Relaxed structures from a DFT study of Al on Ga's site at the threading edge (a-type) dislocation in GaN (P63mc)

They can include metastable forms and reference structures, such as a clean host or a free molecule. Learned potentials proposed many of the starting structures, and made any amorphous part.

The defect in the dipole's cell (AlGa339N340, charge +1, net moment 1 μB), relaxed in r2SCAN:
680
Lattice="27.1054 0 -0.0001 1.511 27.6512 -0.0001 0 0 10.3674" pbc="T T T"
Ga 26.247 1.753 -0.001
Ga 2.555 1.933 0
Ga 9.427 1.945 -0.001
Ga 4.123 4.728 0.003
Ga 7.865 4.746 0.004
Ga 24.164 9.853 -0.001
Ga 27.194 10.046 0
Ga 11.896 10.133 0
Ga 16.498 12.694 -0.001
Ga 13.503 12.899 -0.001
Ga 10.529 13.128 -0.001
Ga 4.449 13.274 -0.001
Ga 7.516 13.294 -0.001
Ga 15.086 15.665 -0.001
Ga 12.085 15.866 0.001
Ga 2.891 15.977 0.001
Ga 9.049 16.019 0.001
Ga 5.968 16.061 0.001
Ga 16.736 18.417 0.004
Ga 25.324 18.478 0.003
Ga 13.704 18.607 0.002
Ga 1.267 18.685 0.002
Ga 10.627 18.749 0.002
Ga 4.375 18.798 0.001
Ga 7.507 18.818 0.001
Ga 18.851 21.112 0
Ga 23.208 21.134 -0.001
Ga 9.119 21.543 -0.001
Ga 21.031 23.701 0.006
Ga 17.527 23.897 0.004
Ga 24.544 23.916 0.004
Ga 14.145 24.078 -0.001
Ga 27.947 24.102 0
Ga 15.941 26.662 0.001
Ga 26.139 26.666 0.001
Ga 2.442 26.842 0
Ga 12.554 26.838 0
N 17.977 9.816 1.943
N 21.078 9.777 1.942
N 24.171 9.859 1.942
N 14.905 9.956 1.946
N 11.876 10.147 1.945
N 27.212 10.054 1.942
N 3.035 10.378 1.925
N 8.942 10.421 1.926
N 5.988 10.653 1.903
N 19.526 12.557 1.932
N 22.573 12.578 1.932
N 16.504 12.706 1.94
N 25.581 12.776 1.937
N 13.51 12.918 1.944
N 1.434 13.07 1.936
N 10.533 13.139 1.938
N 4.437 13.297 1.93
N 7.527 13.318 1.931
N 21.037 15.282 1.858
N 18.05 15.429 1.93
N 24.019 15.472 1.929
N 15.088 15.687 1.943
N 26.969 15.785 1.939
N 12.091 15.883 1.942
N 2.883 15.993 1.939
N 9.059 16.035 1.94
N 5.969 16.072 1.94
N 19.581 18.098 1.908
N 22.478 18.115 1.907
N 16.701 18.442 1.942
N 25.356 18.499 1.94
N 13.69 18.623 1.944
N 1.28 18.697 1.942
N 4.38 18.803 1.945
N 7.51 18.823 1.945
N 10.626 18.759 1.945
N 18.619 21.147 1.935
N 23.435 21.168 1.934
N 15.503 21.301 1.949
N 26.569 21.342 1.948
N 19.521 1.531 1.963
N 16.193 1.588 1.964
N 22.857 1.574 1.964
N 12.819 1.746 1.964
N 26.25 1.725 1.964
N 2.56 1.909 1.967
N 9.422 1.925 1.968
N 5.995 2.086 1.975
N 17.881 4.279 1.958
N 21.165 4.264 1.958
N 24.473 4.335 1.959
N 14.586 4.372 1.96
N 0.731 4.494 1.963
N 11.242 4.535 1.964
N 4.168 4.707 1.974
N 7.818 4.726 1.975
N 19.524 7.009 1.951
N 22.735 7.03 1.951
N 16.321 7.075 1.952
N 25.957 7.144 1.953
N 13.118 7.214 1.955
N 2.096 7.36 1.954
N 9.888 7.413 1.955
N 5.21 7.796 1.951
N 6.781 7.806 1.952
N 12.321 21.448 1.951
N 2.673 21.484 1.951
N 9.116 21.538 1.952
N 5.897 21.551 1.952
N 21.031 23.636 1.983
N 17.519 23.881 1.969
N 24.552 23.895 1.969
N 14.14 24.061 1.961
N 27.952 24.08 1.96
N 4.197 24.223 1.96
N 10.81 24.21 1.96
N 7.507 24.268 1.96
N 19.351 26.46 1.97
N 22.713 26.46 1.97
N 15.943 26.635 1.965
N 26.138 26.634 1.965
N 2.441 26.813 1.963
N 12.556 26.814 1.964
N 5.831 26.967 1.966
N 9.181 26.967 1.966
Ga 19.889 19.893 2.525
Ga 22.168 19.91 2.523
Ga 17.85 0.675 2.59
Ga 21.192 0.674 2.59
Ga 14.473 0.826 2.592
Ga 24.584 0.823 2.592
Ga 0.887 0.999 2.593
Ga 11.086 1.002 2.593
Ga 4.307 1.168 2.591
Ga 7.681 1.17 2.591
Ga 16.217 3.438 2.59
Ga 19.52 3.381 2.59
Ga 22.83 3.422 2.59
Ga 12.883 3.587 2.592
Ga 26.184 3.563 2.592
Ga 2.481 3.747 2.597
Ga 9.501 3.766 2.597
Ga 5.995 3.962 2.599
Ga 17.908 6.123 2.59
Ga 21.135 6.107 2.59
Ga 14.686 6.217 2.59
Ga 24.374 6.175 2.59
Ga 0.527 6.33 2.59
Ga 11.45 6.376 2.59
Ga 3.814 6.525 2.594
Ga 8.179 6.548 2.595
Ga 19.519 8.847 2.591
Ga 16.401 8.916 2.593
Ga 22.65 8.867 2.592
Ga 25.757 8.98 2.594
Ga 13.324 9.058 2.594
Ga 1.699 9.187 2.597
Ga 10.293 9.248 2.597
Ga 4.609 9.559 2.59
Ga 7.38 9.576 2.59
Ga 17.979 11.647 2.592
Ga 21.057 11.604 2.59
Ga 24.131 11.689 2.591
Ga 14.945 11.799 2.592
Ga 27.151 11.897 2.591
Ga 11.947 12 2.592
Ga 3.006 12.203 2.592
Ga 8.974 12.246 2.592
Ga 5.988 12.414 2.592
Ga 19.519 14.373 2.577
Ga 22.567 14.394 2.576
Ga 16.501 14.537 2.59
Ga 25.58 14.605 2.589
Ga 13.526 14.767 2.59
Ga 1.435 14.901 2.59
Ga 10.531 14.973 2.591
Ga 4.445 15.104 2.593
Ga 7.508 15.125 2.593
Ga 21.036 17.056 2.565
Ga 18.053 17.24 2.588
Ga 24.017 17.282 2.588
Ga 15.132 17.532 2.591
Ga 26.935 17.62 2.591
Ga 12.117 17.721 2.591
Ga 2.859 17.816 2.592
Ga 5.952 17.894 2.592
Ga 9.054 17.859 2.592
Ga 16.986 20.263 2.588
Ga 25.078 20.314 2.588
Ga 13.863 20.454 2.586
Ga 28.218 20.52 2.586
Ga 4.305 20.631 2.588
Ga 10.694 20.59 2.588
Ga 7.505 20.652 2.589
Ga 19.164 22.92 2.595
Ga 22.901 22.938 2.595
Ga 15.764 23.122 2.586
Ga 26.315 23.159 2.586
Ga 2.561 23.312 2.587
Ga 12.435 23.28 2.587
Ga 5.864 23.385 2.588
Ga 9.145 23.372 2.588
Ga 21.031 25.549 2.589
Ga 17.6 25.719 2.59
Ga 24.47 25.731 2.59
Ga 14.207 25.896 2.59
Ga 27.884 25.912 2.591
Ga 4.167 26.062 2.59
Ga 7.506 26.11 2.59
Ga 10.838 26.051 2.59
N 17.911 6.127 4.544
N 21.129 6.114 4.543
N 14.707 6.217 4.543
N 24.351 6.181 4.543
N 0.454 6.323 4.54
N 11.528 6.364 4.542
N 3.579 6.494 4.526
N 8.419 6.514 4.527
N 19.516 8.842 4.536
N 16.402 8.906 4.536
N 22.645 8.862 4.535
N 13.339 9.042 4.536
N 25.744 8.968 4.534
N 1.667 9.166 4.533
N 10.329 9.223 4.535
N 4.544 9.544 4.503
N 7.449 9.562 4.504
N 17.969 11.632 4.531
N 21.057 11.594 4.53
N 24.141 11.673 4.53
N 14.937 11.783 4.534
N 27.16 11.88 4.532
N 11.941 11.978 4.536
N 3.005 12.194 4.523
N 8.978 12.236 4.525
N 5.989 12.379 4.512
N 19.503 14.349 4.51
N 22.585 14.37 4.509
N 16.495 14.526 4.529
N 25.589 14.596 4.528
N 13.519 14.748 4.535
N 1.443 14.89 4.53
N 10.524 14.959 4.533
N 4.452 15.086 4.527
N 7.5 15.107 4.528
N 21.038 17.007 4.482
N 18.084 17.243 4.517
N 23.99 17.286 4.516
N 15.151 17.519 4.536
N 26.918 17.612 4.534
N 12.122 17.709 4.538
N 2.854 17.808 4.535
N 5.948 17.888 4.536
N 9.05 17.85 4.537
N 20.244 19.856 4.539
N 21.817 19.867 4.538
N 17.14 20.252 4.545
N 24.928 20.305 4.543
N 13.91 20.452 4.546
N 28.173 20.522 4.545
N 4.291 20.636 4.544
N 10.706 20.591 4.545
N 7.503 20.656 4.544
N 17.846 0.697 4.558
N 21.195 0.698 4.557
N 14.472 0.851 4.555
N 24.584 0.852 4.555
N 0.887 1.03 4.557
N 11.085 1.029 4.557
N 4.313 1.204 4.562
N 7.676 1.204 4.562
N 19.519 3.397 4.551
N 22.829 3.442 4.551
N 16.217 3.454 4.551
N 12.888 3.603 4.553
N 26.178 3.584 4.552
N 2.472 3.767 4.561
N 9.51 3.782 4.562
N 5.996 4.027 4.576
N 19.21 22.937 4.566
N 22.857 22.957 4.565
N 15.786 23.129 4.556
N 26.294 23.171 4.555
N 2.553 23.331 4.551
N 12.442 23.293 4.552
N 5.862 23.401 4.55
N 9.146 23.386 4.55
N 21.032 25.578 4.566
N 17.605 25.74 4.558
N 24.466 25.755 4.558
N 14.209 25.919 4.556
N 27.881 25.94 4.555
N 4.169 26.091 4.556
N 7.506 26.133 4.555
N 10.835 26.077 4.556
Ga 4.868 7.737 5.106
Ga 7.127 7.754 5.108
Ga 16.189 1.614 5.182
Ga 19.52 1.555 5.181
Ga 22.859 1.603 5.182
Ga 12.82 1.768 5.183
Ga 26.247 1.753 5.183
Ga 2.555 1.933 5.183
Ga 9.427 1.945 5.183
Ga 5.995 2.116 5.182
Ga 17.882 4.293 5.18
Ga 21.162 4.281 5.18
Ga 14.592 4.386 5.179
Ga 24.465 4.353 5.179
Ga 0.71 4.506 5.178
Ga 11.263 4.543 5.178
Ga 4.123 4.727 5.187
Ga 7.865 4.746 5.188
Ga 19.522 7.013 5.18
Ga 22.72 7.035 5.179
Ga 16.333 7.076 5.179
Ga 25.911 7.145 5.178
Ga 13.166 7.211 5.178
Ga 1.946 7.351 5.181
Ga 10.042 7.401 5.181
Ga 17.974 9.807 5.182
Ga 21.074 9.771 5.182
Ga 24.165 9.85 5.183
Ga 14.91 9.945 5.182
Ga 27.194 10.045 5.183
Ga 11.896 10.133 5.184
Ga 3.009 10.381 5.181
Ga 8.972 10.422 5.181
Ga 5.99 10.591 5.17
Ga 19.519 12.543 5.181
Ga 22.579 12.565 5.182
Ga 16.496 12.692 5.182
Ga 25.589 12.764 5.182
Ga 13.502 12.899 5.182
Ga 1.442 13.06 5.181
Ga 10.529 13.128 5.183
Ga 4.45 13.274 5.183
Ga 7.516 13.294 5.183
Ga 21.038 15.25 5.181
Ga 18.056 15.416 5.181
Ga 24.016 15.46 5.181
Ga 15.081 15.665 5.183
Ga 26.978 15.769 5.183
Ga 12.083 15.866 5.185
Ga 2.893 15.978 5.185
Ga 9.049 16.019 5.185
Ga 5.969 16.061 5.184
Ga 19.649 18.081 5.181
Ga 22.415 18.099 5.181
Ga 16.734 18.417 5.188
Ga 25.326 18.478 5.188
Ga 13.704 18.607 5.186
Ga 1.268 18.686 5.186
Ga 10.626 18.749 5.185
Ga 4.376 18.799 5.185
Ga 7.507 18.818 5.185
Ga 18.845 21.118 5.188
Ga 23.215 21.141 5.187
Ga 15.576 21.289 5.182
Ga 26.498 21.336 5.182
Ga 12.342 21.449 5.182
Ga 2.652 21.49 5.182
Ga 9.119 21.543 5.183
Ga 5.891 21.559 5.182
Ga 21.031 23.703 5.191
Ga 17.526 23.899 5.189
Ga 24.545 23.918 5.189
Ga 14.144 24.078 5.183
Ga 27.948 24.102 5.184
Ga 4.196 24.243 5.182
Ga 10.809 24.227 5.182
Ga 7.507 24.284 5.182
Ga 19.345 26.495 5.183
Ga 22.719 26.497 5.183
Ga 15.941 26.662 5.185
Ga 26.139 26.666 5.185
Ga 2.442 26.842 5.184
Ga 12.554 26.838 5.184
Ga 5.834 26.991 5.183
Ga 9.176 26.99 5.183
N 19.521 1.532 7.146
N 16.193 1.588 7.148
N 22.857 1.574 7.147
N 12.819 1.746 7.148
N 26.25 1.725 7.147
N 17.881 4.279 7.142
N 21.165 4.265 7.141
N 24.473 4.335 7.143
N 14.586 4.372 7.144
N 0.731 4.494 7.147
N 11.242 4.535 7.148
N 19.524 7.009 7.135
N 22.735 7.03 7.135
N 16.321 7.075 7.136
N 25.957 7.144 7.137
N 13.118 7.214 7.139
N 2.096 7.36 7.137
N 9.888 7.413 7.139
N 5.21 7.796 7.135
N 6.781 7.806 7.136
N 17.977 9.817 7.127
N 21.078 9.779 7.125
N 24.171 9.859 7.126
N 14.905 9.956 7.13
N 11.876 10.147 7.129
N 27.212 10.054 7.126
N 3.035 10.378 7.109
N 8.942 10.421 7.11
N 5.988 10.653 7.087
N 19.526 12.562 7.119
N 22.573 12.583 7.118
N 16.503 12.706 7.123
N 25.582 12.775 7.121
N 13.509 12.918 7.127
N 1.435 13.069 7.12
N 10.533 13.139 7.122
N 4.437 13.297 7.114
N 7.527 13.318 7.114
N 21.037 15.288 7.097
N 18.052 15.426 7.115
N 24.017 15.469 7.114
N 15.088 15.687 7.127
N 26.969 15.785 7.124
N 12.09 15.883 7.126
N 2.883 15.993 7.123
N 9.059 16.035 7.124
N 5.969 16.072 7.123
N 19.579 18.1 7.095
N 22.48 18.117 7.094
N 16.698 18.442 7.125
N 25.358 18.499 7.123
N 13.689 18.623 7.128
N 1.281 18.697 7.126
N 4.381 18.803 7.128
N 7.51 18.823 7.129
N 10.625 18.759 7.129
N 18.605 21.149 7.117
N 23.449 21.17 7.117
N 15.499 21.3 7.133
N 26.572 21.342 7.132
N 12.32 21.448 7.135
N 2.674 21.484 7.135
N 9.116 21.538 7.136
N 5.897 21.552 7.136
N 14.14 24.062 7.144
N 27.953 24.08 7.144
N 4.197 24.223 7.143
N 10.81 24.21 7.144
N 7.507 24.268 7.143
N 15.942 26.636 7.149
N 26.139 26.635 7.149
N 2.441 26.813 7.147
N 12.556 26.814 7.147
N 5.831 26.967 7.15
N 9.18 26.967 7.15
N 2.56 1.909 7.151
N 9.422 1.925 7.151
N 5.995 2.086 7.159
N 4.168 4.707 7.158
N 7.817 4.726 7.159
N 21.031 23.637 7.167
N 17.517 23.882 7.153
N 24.553 23.897 7.153
N 19.351 26.461 7.154
N 22.713 26.46 7.153
Ga 19.903 19.912 7.693
Ga 22.154 19.929 7.691
Ga 17.85 0.675 7.774
Ga 21.192 0.674 7.774
Ga 14.473 0.827 7.775
Ga 24.584 0.823 7.775
Ga 0.887 0.999 7.777
Ga 11.086 1.003 7.777
Ga 4.307 1.168 7.775
Ga 7.681 1.17 7.775
Ga 16.218 3.438 7.774
Ga 19.52 3.381 7.774
Ga 22.83 3.422 7.774
Ga 12.883 3.587 7.775
Ga 26.184 3.563 7.775
Ga 2.481 3.747 7.781
Ga 9.501 3.766 7.781
Ga 5.995 3.962 7.783
Ga 17.908 6.123 7.774
Ga 21.135 6.107 7.774
Ga 14.686 6.217 7.774
Ga 24.374 6.176 7.774
Ga 0.527 6.33 7.774
Ga 11.45 6.376 7.774
Ga 3.814 6.525 7.778
Ga 8.18 6.548 7.779
Ga 19.519 8.848 7.775
Ga 16.402 8.917 7.777
Ga 22.65 8.867 7.776
Ga 25.757 8.98 7.778
Ga 13.324 9.058 7.778
Ga 1.699 9.187 7.781
Ga 10.293 9.248 7.781
Ga 4.609 9.559 7.774
Ga 7.38 9.576 7.774
Ga 17.979 11.648 7.775
Ga 21.057 11.605 7.773
Ga 24.131 11.689 7.774
Ga 14.945 11.799 7.776
Ga 27.151 11.896 7.775
Ga 11.947 12 7.776
Ga 3.006 12.203 7.775
Ga 8.974 12.246 7.776
Ga 5.988 12.414 7.776
Ga 19.515 14.373 7.781
Ga 22.572 14.393 7.781
Ga 16.5 14.536 7.773
Ga 25.581 14.604 7.772
Ga 13.526 14.767 7.774
Ga 1.436 14.901 7.774
Ga 10.531 14.972 7.775
Ga 4.445 15.103 7.777
Ga 7.508 15.125 7.777
Ga 21.036 17.071 7.769
Ga 18.054 17.241 7.769
Ga 24.016 17.283 7.768
Ga 15.131 17.532 7.775
Ga 26.936 17.62 7.775
Ga 12.117 17.72 7.775
Ga 2.859 17.816 7.776
Ga 5.952 17.894 7.775
Ga 9.053 17.859 7.775
Ga 16.985 20.263 7.773
Ga 25.079 20.313 7.772
Ga 13.861 20.454 7.77
Ga 28.219 20.52 7.77
Ga 4.306 20.631 7.772
Ga 10.694 20.59 7.772
Ga 7.504 20.652 7.772
Ga 19.162 22.918 7.778
Ga 22.903 22.936 7.778
Ga 15.764 23.122 7.769
Ga 26.316 23.159 7.77
Ga 2.561 23.312 7.771
Ga 12.435 23.28 7.771
Ga 5.864 23.385 7.772
Ga 9.145 23.372 7.772
Ga 21.031 25.548 7.773
Ga 17.6 25.72 7.774
Ga 24.471 25.732 7.775
Ga 14.207 25.897 7.774
Ga 27.884 25.912 7.774
Ga 4.167 26.062 7.774
Ga 7.506 26.11 7.774
Ga 10.838 26.051 7.774
N 17.846 0.697 9.741
N 21.195 0.698 9.741
N 14.472 0.85 9.739
N 24.584 0.852 9.739
N 0.887 1.03 9.741
N 11.085 1.029 9.741
N 4.313 1.204 9.746
N 7.676 1.204 9.746
N 19.519 3.397 9.735
N 22.829 3.442 9.735
N 16.217 3.455 9.735
N 12.888 3.603 9.737
N 26.178 3.584 9.736
N 2.472 3.768 9.745
N 9.51 3.782 9.745
N 17.911 6.128 9.727
N 21.129 6.114 9.727
N 14.708 6.218 9.727
N 24.351 6.182 9.726
N 0.453 6.323 9.724
N 11.528 6.365 9.725
N 3.579 6.494 9.71
N 8.42 6.514 9.711
N 19.516 8.843 9.719
N 16.404 8.909 9.72
N 22.645 8.863 9.719
N 13.339 9.042 9.72
N 25.742 8.97 9.718
N 1.666 9.167 9.716
N 10.329 9.223 9.718
N 4.543 9.545 9.687
N 7.449 9.562 9.688
N 17.973 11.637 9.714
N 21.057 11.593 9.711
N 24.137 11.679 9.713
N 14.939 11.784 9.718
N 27.158 11.881 9.715
N 11.942 11.979 9.719
N 3.004 12.194 9.707
N 8.978 12.237 9.708
N 5.989 12.379 9.696
N 19.542 14.369 9.717
N 22.547 14.389 9.717
N 16.504 14.527 9.713
N 25.581 14.597 9.711
N 13.522 14.748 9.719
N 1.439 14.89 9.714
N 10.525 14.96 9.717
N 4.45 15.086 9.711
N 7.5 15.107 9.712
N 21.038 16.971 9.693
N 18.085 17.244 9.698
N 23.989 17.287 9.697
N 15.153 17.519 9.72
N 26.917 17.611 9.718
N 12.123 17.709 9.722
N 2.853 17.808 9.719
N 5.948 17.888 9.719
N 9.05 17.85 9.72
N 20.247 19.848 9.728
N 21.815 19.859 9.727
N 17.14 20.252 9.73
N 24.928 20.305 9.729
N 13.91 20.451 9.73
N 28.173 20.522 9.729
N 4.291 20.635 9.728
N 10.706 20.591 9.729
N 7.503 20.656 9.728
N 19.211 22.934 9.75
N 22.857 22.954 9.749
N 15.786 23.129 9.739
N 26.294 23.171 9.738
N 2.553 23.33 9.735
N 12.442 23.293 9.736
N 5.862 23.401 9.734
N 9.146 23.386 9.734
N 21.032 25.577 9.75
N 17.606 25.739 9.743
N 24.466 25.754 9.742
N 14.209 25.919 9.739
N 27.881 25.939 9.739
N 4.169 26.091 9.74
N 7.505 26.133 9.739
N 10.835 26.077 9.74
N 5.996 4.027 9.759
Ga 4.868 7.737 10.289
Ga 7.127 7.754 10.291
Ga 16.189 1.614 10.365
Ga 19.52 1.555 10.365
Ga 22.859 1.603 10.365
Ga 12.821 1.768 10.366
Ga 5.995 2.116 10.365
Ga 17.882 4.293 10.364
Ga 21.162 4.281 10.364
Ga 14.593 4.386 10.363
Ga 24.465 4.353 10.363
Ga 0.71 4.506 10.362
Ga 11.264 4.543 10.362
Ga 19.522 7.014 10.363
Ga 22.72 7.035 10.363
Ga 16.334 7.077 10.363
Ga 25.911 7.146 10.362
Ga 13.166 7.211 10.362
Ga 1.946 7.351 10.364
Ga 10.043 7.401 10.365
Ga 17.975 9.81 10.366
Ga 21.074 9.773 10.365
Ga 14.911 9.945 10.366
Ga 3.009 10.381 10.364
Ga 8.973 10.423 10.365
Ga 5.99 10.591 10.354
Ga 19.524 12.549 10.364
Ga 22.574 12.571 10.365
Ga 25.587 12.765 10.366
Ga 1.442 13.06 10.365
Al 21.038 15.252 10.351
Ga 18.064 15.418 10.364
Ga 24.007 15.462 10.363
Ga 26.973 15.768 10.366
Ga 19.652 18.078 10.359
Ga 22.411 18.095 10.359
Ga 15.577 21.289 10.364
Ga 26.497 21.336 10.364
Ga 12.342 21.449 10.366
Ga 2.652 21.49 10.366
Ga 5.891 21.559 10.366
Ga 4.196 24.243 10.366
Ga 10.81 24.227 10.366
Ga 7.507 24.284 10.366
Ga 19.346 26.494 10.366
Ga 22.719 26.496 10.366
Ga 5.834 26.991 10.366
Ga 9.176 26.99 10.366
